Computed properties of Ti2CS2 (I4/mmm)

Ti2CS2 was derived from Hf2CS2 (I-4m2; itself a randomly generated crystal) by replacing Hf by Ti.

How was it computed?
PBE+D3(BJ): plane-wave DFT (VASP), gave the structure

Computing times, on virtual CPUs of a shared Intel Xeon (Granite Rapids) server
Method | k-points | One run
PBE+D3(BJ) (VASP) | 9×9×9 | not given
r2SCAN (our DFT code) | 9×9×9 | 19 s on 1 CPU
HSE06 (our DFT code) | 5×5×5 | 50 s on 2 CPUs
One run is the wall time to compute the 5-atom cell from scratch, at fixed geometry with those k-points, plus any analysis of its bands, orbitals and charges, which differs between methods.

A machine-learned potential finds that this structure, once disturbed, distorts and gains at least 10 meV per atom. The density of states is a broadened average over interpolated bands, and can be 20% or more from the value at the Fermi level itself. The orbitals' densities at the program's own Fermi level add up to more than the PBE+D3(BJ) density of states. Two such values in three are over 10% too low, and some by half. The formation energy's elemental references include diamond-cubic C and the S8 molecule.

Where are the atoms?
data_Ti2CS2
_symmetry_space_group_name_H-M 'I4/mmm'
_symmetry_Int_Tables_number 139
_cell_length_a 4.048
_cell_length_b 4.048
_cell_length_c 10.114
_cell_angle_alpha 90
_cell_angle_beta 90
_cell_angle_gamma 90
loop_
_atom_site_label
_atom_site_fract_x
_atom_site_fract_y
_atom_site_fract_z
C1 0 0 0.5
S1 0 0 0.1503
Ti1 0 0.5 0

What does the calculation predict?
Method | Formation energy (eV/atom) | Volume per atom (Å³) | Density of states at E_F (states/eV per atom)
PBE+D3(BJ) | −0.781 | 16.57 | 0.25

It has no band gap in PBE+D3(BJ), and the states at the Fermi level are mainly Ti d.

What is known of its stability?
At 0 K, PBE+D3(BJ) in our DFT code finds no imaginary vibration at the zone centre.